Relaxed point defects in GaMg3P3 (P21/c)

Each is one defect in a periodic cell, named by the atoms that it adds and removes. Nearby atoms may have rearranged, and its site needn't be the most stable one. Unless it was free, the lattice is the bulk crystal's, which may come from another functional.

One P vacancy (Ga8Mg24P23, charge +3), loosely relaxed in r2SCAN:
55
Lattice="1.6086 8.2304 -6.8633 -1.6086 8.2304 6.8633 9.1081 0 6.8669" pbc="T T T"
P 2.581 9.318 -3.724
Mg 5.061 9.277 -3.169
Ga 1.62 11.286 -3.176
Mg 1.679 7.313 -2.517
P 5.703 7.178 -1.744
Mg 6.703 9.181 -0.429
P 1.786 3.013 -0.238
P 1.578 7.396 -0.016
P 9.173 9.154 0.085
Mg 4.113 7.226 0.305
Mg 4.427 11.195 0.288
Ga 0.848 1.132 0.776
Mg 1.019 5.113 0.908
Mg 0.896 13.591 1.099
Ga 0.493 8.981 1.203
P 4.799 13.306 1.627
P 4.896 5.132 1.668
P 5.138 9.221 1.673
Mg 8.807 9.17 2.517
Ga 9.084 5.206 2.707
Mg 5.895 11.355 2.932
Mg 5.831 3.237 3.129
Mg 5.776 7.093 3.096
Mg 5.711 15.24 3.149
P 1.11 9.495 3.272
P 0.793 5.142 3.438
P 8.352 3.178 3.545
P 0.806 13.293 3.522
P 8.396 11.448 3.553
Mg 3.317 5.113 3.738
Mg 3.556 9.305 3.708
P 8.203 7.099 3.751
Mg 3.337 13.266 3.821
Mg 0.043 7.448 4.267
Ga -0.034 11.238 4.274
P 4.231 3.08 5.115
P 4.132 7.174 5.095
P 4.571 11.316 5.196
Mg 7.293 11.361 5.819
Mg 8.194 3.148 6.028
Ga 8.266 7.093 6.086
Ga 8.304 15.354 6.102
Mg 5.037 9.082 6.45
Mg 4.984 5.182 6.52
Mg 5.022 13.541 6.635
P 0.031 7.357 6.761
P 7.556 9.152 7.01
Mg 2.536 7.23 7.131
Mg 2.694 11.244 7.138
P 7.424 5.226 7.193
P 7.536 13.433 7.206
P 3.645 9.221 8.615
Mg 6.364 9.222 9.253
Ga 7.452 5.306 9.522
P 6.567 7.135 10.622

One P vacancy (Ga8Mg24P23, charge +1), relaxed in r2SCAN:
55
Lattice="1.6086 8.2304 -6.8633 -1.6086 8.2304 6.8633 9.1081 0 6.8669" pbc="T T T"
P 2.502 9.346 -3.626
Mg 4.976 9.279 -3.13
Mg 1.788 7.204 -2.531
Ga 1.551 11.198 -2.492
P 5.726 7.199 -1.727
P 1.755 3.012 -0.253
Mg 6.632 9.234 -0.334
Mg 6.573 5.301 -0.217
P 1.579 7.395 -0.033
P 9.144 9.171 0.105
Mg 4.082 11.183 0.226
Mg 4.239 3.025 0.299
Mg 4.083 7.193 0.306
Ga 0.921 9.635 0.583
Ga 0.836 1.131 0.835
Mg 0.926 13.201 0.807
Mg 0.975 5.115 0.962
P 4.786 13.308 1.626
P 4.885 5.122 1.715
P 4.976 9.229 1.679
Mg 8.998 9.181 2.596
Ga 9.099 5.215 2.664
Mg 5.82 11.322 2.906
Mg 5.819 3.083 3.107
Mg 5.754 7.14 3.122
P 0.966 9.433 3.051
P 0.836 13.225 3.323
P 8.331 3.195 3.522
P 0.766 5.015 3.51
P 8.342 11.428 3.563
P 8.21 7.095 3.741
Mg 3.305 5.103 3.782
Mg 3.408 9.303 3.756
Mg 3.347 13.325 3.798
Ga 0.051 11.229 4.236
Mg 0.194 7.341 4.295
P 4.107 7.2 5.136
P 4.186 3.075 5.161
P 4.455 11.325 5.2
Mg 7.142 11.385 5.758
Mg 8.196 3.165 6.012
Ga 8.325 7.135 6.105
Ga 8.297 15.382 6.066
Mg 4.948 5.152 6.564
Mg 5.047 9.108 6.594
P -0.032 7.308 6.808
P 7.613 9.221 6.908
P 7.422 5.252 7.202
Mg 2.478 7.232 7.159
P 7.479 13.451 7.152
P 3.411 9.223 8.581
Mg 7.441 9.236 9.391
Ga 7.503 5.244 9.566
Mg 4.14 7.138 9.962
P 6.605 7.156 10.576

One P vacancy (Ga8Mg24P23, charge -1), loosely relaxed in r2SCAN:
55
Lattice="1.6086 8.2304 -6.8633 -1.6086 8.2304 6.8633 9.1081 0 6.8669" pbc="T T T"
P 2.459 9.479 -3.614
Mg 4.925 9.266 -3.117
Mg 1.831 7.268 -2.593
Ga 1.491 11.454 -2.34
P 5.719 7.171 -1.718
Mg 6.595 9.222 -0.278
P 1.707 3.012 -0.225
P 1.636 7.454 -0.093
P 9.127 9.149 0.072
Mg 4.181 3.009 0.313
Mg 4.1 7.132 0.322
Mg 3.94 11.12 0.289
Mg 1.025 12.974 0.723
Ga 0.835 1.096 0.877
Mg 0.988 5.204 0.851
Ga 1.427 9.7 0.92
P 4.693 13.311 1.617
P 4.92 5.088 1.729
P 4.927 9.176 1.725
Ga 9.104 5.207 2.641
Mg 9.033 9.252 2.583
Mg 5.683 11.339 2.979
Mg 5.798 3.051 3.143
Mg 5.768 7.126 3.144
P 8.142 11.485 3.227
P 0.785 5.116 3.313
P 0.911 9.313 3.277
P 0.791 13.205 3.279
P 8.321 3.187 3.52
P 8.242 7.137 3.694
Mg 3.275 5.103 3.779
Mg 3.355 9.239 3.83
Mg 3.27 13.323 3.799
Ga 0.054 11.223 4.288
Mg 0.144 7.246 4.388
P 4.126 3.057 5.207
P 4.13 7.172 5.169
P 4.246 11.304 5.172
Mg 7.917 11.382 5.673
Mg 8.187 3.173 6.026
Ga 8.377 7.254 6.075
Ga 8.287 15.355 6.054
Mg 4.923 5.121 6.616
Mg 5.097 9.201 6.57
Mg 4.985 13.377 6.578
P -0.072 7.212 6.883
P 7.619 9.281 6.907
P 7.429 5.339 7.099
Mg 2.455 7.24 7.145
P 7.478 13.415 7.116
P 3.386 9.211 8.593
Mg 7.511 9.224 9.384
Ga 7.513 5.27 9.457
Mg 4.112 7.104 9.959
P 6.584 7.149 10.545

One P vacancy (Ga8Mg24P23, charge -3), loosely relaxed in r2SCAN:
55
Lattice="1.6086 8.2304 -6.8633 -1.6086 8.2304 6.8633 9.1081 0 6.8669" pbc="T T T"
P 2.497 9.414 -3.671
Mg 4.931 9.271 -3.122
Mg 1.771 7.322 -2.501
Ga 2.107 11.27 -1.994
P 5.707 7.165 -1.748
Mg 6.67 9.166 -0.322
P 1.638 3.061 -0.201
P 1.572 7.707 -0.022
P 9.152 9.126 0.114
Mg 4.089 11.089 0.193
Mg 4.095 3.03 0.293
Mg 4.067 7.231 0.326
Ga 0.844 1.065 0.848
Ga 1.549 10.17 0.778
Mg 0.949 5.319 0.894
Mg 0.975 12.98 0.854
P 4.773 13.319 1.611
P 4.894 5.091 1.678
P 5.113 9.145 1.732
Ga 9.081 5.235 2.636
Mg 9.01 9.312 2.652
Mg 5.848 3.032 3.038
Mg 5.792 7.105 3.15
Mg 5.693 11.336 3.055
P 0.864 9.377 3.177
P 0.777 5.056 3.377
P 0.74 13.281 3.379
P 8.331 3.182 3.507
P 8.086 11.454 3.473
Mg 3.307 9.229 3.616
Mg 3.27 5.023 3.731
Mg 3.237 13.349 3.711
P 8.239 7.136 3.756
Mg 0.196 7.274 4.34
Ga 0.058 11.226 4.309
P 4.34 3.048 5.145
P 3.996 7.129 5.068
P 4.036 11.302 5.087
Mg 8.356 11.21 5.949
Mg 8.116 3.165 6.009
Ga 8.255 15.306 6.048
Ga 8.298 7.287 6.161
Mg 4.846 9.182 6.426
Mg 4.946 13.316 6.504
Mg 4.951 5.174 6.558
P -0.092 7.165 6.835
P 7.225 9.187 6.844
Mg 2.411 7.163 7.134
P 7.401 13.39 7.119
P 7.421 5.298 7.175
P 3.302 9.2 8.543
Mg 7.514 9.221 9.289
Ga 7.494 5.13 9.574
Mg 4.144 7.116 9.917
P 6.607 7.137 10.541

One P vacancy (Ga8Mg24P23, charge -2, atomic moments summing to 0.3 μB), relaxed in r2SCAN:
55
Lattice="1.6086 8.2304 -6.8633 -1.6086 8.2304 6.8633 9.1081 0 6.8669" pbc="T T T"
P 2.517 9.447 -3.632
Mg 4.975 9.273 -3.139
Mg 1.797 7.311 -2.528
Ga 2.168 11.389 -2.071
P 5.733 7.172 -1.742
Mg 6.626 9.218 -0.303
P 1.661 3.027 -0.191
P 1.576 7.588 -0.041
P 9.131 9.118 0.114
Mg 3.969 11.13 0.111
Mg 4.136 3.026 0.287
Mg 4.068 7.181 0.285
Mg 1.05 12.926 0.844
Ga 0.838 1.063 0.87
Mg 0.963 5.264 0.859
Ga 1.112 9.899 0.905
P 4.68 13.321 1.578
P 4.918 5.112 1.675
P 4.923 9.208 1.664
Ga 9.102 5.221 2.642
Mg 9.059 9.307 2.645
Mg 5.657 11.355 2.971
Mg 5.845 3.065 3.062
Mg 5.772 7.164 3.093
P 0.801 5.088 3.329
P 0.852 9.319 3.294
P 8.073 11.451 3.351
P 0.757 13.246 3.374
P 8.331 3.19 3.531
Mg 3.307 5.095 3.737
P 8.235 7.146 3.71
Mg 3.311 9.241 3.727
Mg 3.249 13.349 3.755
Ga 0.038 11.225 4.328
Mg 0.124 7.22 4.391
P 4.302 3.068 5.131
P 4.102 7.176 5.111
P 4.127 11.308 5.115
Mg 8.271 11.304 5.8
Mg 8.127 3.154 6.033
Ga 8.318 7.246 6.106
Ga 8.259 15.308 6.074
Mg 5.005 9.232 6.482
Mg 4.986 13.34 6.518
Mg 4.931 5.148 6.581
P -0.094 7.16 6.886
P 7.454 9.233 6.911
P 7.413 5.308 7.149
Mg 2.437 7.23 7.108
P 7.452 13.369 7.128
P 3.379 9.212 8.546
Mg 7.452 9.191 9.398
Ga 7.511 5.148 9.535
Mg 4.123 7.093 9.915
P 6.582 7.096 10.563

One P vacancy (Ga8Mg24P23, atomic moments summing to 0.5 μB), loosely relaxed in r2SCAN:
55
Lattice="1.6086 8.2304 -6.8633 -1.6086 8.2304 6.8633 9.1081 0 6.8669" pbc="T T T"
P 2.509 9.38 -3.674
Mg 4.959 9.273 -3.142
Mg 1.82 7.247 -2.556
Ga 1.642 11.299 -2.463
P 5.718 7.191 -1.733
Mg 6.612 9.241 -0.33
P 1.747 3.001 -0.229
P 1.593 7.478 -0.061
P 9.13 9.154 0.094
Mg 3.938 11.166 0.192
Mg 4.239 3.02 0.294
Mg 4.075 7.187 0.302
Ga 0.855 1.073 0.823
Ga 1.007 9.719 0.771
Mg 0.937 12.984 0.789
Mg 1 5.182 0.878
P 4.76 13.303 1.607
P 4.895 5.122 1.71
P 4.939 9.232 1.669
Mg 9.04 9.229 2.597
Ga 9.097 5.221 2.675
Mg 5.824 11.333 2.866
Mg 5.809 3.079 3.12
Mg 5.762 7.154 3.111
P 0.94 9.368 3.213
P 0.818 13.216 3.331
P 0.791 5.091 3.363
P 8.321 3.202 3.539
P 8.312 11.456 3.506
P 8.222 7.133 3.726
Mg 3.292 5.118 3.767
Mg 3.406 9.294 3.781
Mg 3.333 13.316 3.781
Ga 0.054 11.229 4.285
Mg 0.177 7.282 4.365
P 4.129 7.194 5.144
P 4.15 3.072 5.161
P 4.448 11.317 5.193
Mg 7.181 11.375 5.721
Mg 8.202 3.16 6.034
Ga 8.344 7.198 6.097
Ga 8.286 15.351 6.073
Mg 4.94 5.136 6.563
Mg 5.082 9.104 6.618
Mg 4.968 13.509 6.631
P -0.058 7.19 6.858
P 7.632 9.257 6.95
Mg 2.463 7.228 7.143
P 7.423 5.286 7.159
P 7.47 13.427 7.159
P 3.406 9.217 8.578
Mg 7.464 9.227 9.438
Ga 7.516 5.252 9.524
Mg 4.131 7.12 9.953
P 6.588 7.142 10.577

One P vacancy (Ga8Mg24P23, charge +2, atomic moments summing to 0.3 μB), relaxed in r2SCAN:
55
Lattice="1.6086 8.2304 -6.8633 -1.6086 8.2304 6.8633 9.1081 0 6.8669" pbc="T T T"
P 2.565 9.38 -3.671
Mg 5.045 9.282 -3.154
Ga 1.644 11.305 -2.697
Mg 1.774 7.271 -2.56
P 5.705 7.191 -1.733
Mg 6.663 9.233 -0.372
P 1.799 3.006 -0.26
P 1.576 7.345 -0.052
P 9.161 9.156 0.098
Mg 4.17 11.217 0.215
Mg 4.304 3.028 0.294
Mg 4.102 7.22 0.31
Ga 0.855 1.146 0.81
Mg 0.995 5.078 0.927
Mg 0.962 13.356 0.894
Ga 0.565 9.047 1.104
P 5.035 9.25 1.65
P 4.792 13.315 1.624
P 4.907 5.146 1.69
Mg 9.019 9.21 2.576
Ga 9.103 5.224 2.667
Mg 5.882 11.346 2.893
Mg 5.786 7.151 3.083
Mg 5.823 3.235 3.161
P 1.083 9.462 3.247
Mg 5.721 15.248 3.151
P 0.785 5.142 3.438
P 0.819 13.25 3.384
P 8.351 3.198 3.534
P 8.388 11.438 3.561
Mg 3.304 5.138 3.747
P 8.228 7.123 3.717
Mg 3.52 9.316 3.725
Mg 3.332 13.29 3.805
Ga -0.013 11.238 4.243
Mg 0.066 7.422 4.281
P 4.196 3.093 5.133
P 4.148 7.188 5.108
P 4.532 11.325 5.193
Mg 7.25 11.361 5.787
Mg 8.207 3.137 6.021
Ga 8.279 7.073 6.059
Ga 8.306 15.366 6.095
Mg 4.961 5.157 6.545
Mg 5.037 9.104 6.46
Mg 5.011 13.541 6.631
P 0.011 7.348 6.796
P 7.567 9.146 6.981
Mg 2.529 7.241 7.139
P 7.42 5.214 7.189
P 7.517 13.436 7.173
P 3.643 9.233 8.625
Mg 6.437 9.221 9.261
Ga 7.502 5.261 9.539
P 6.578 7.118 10.608
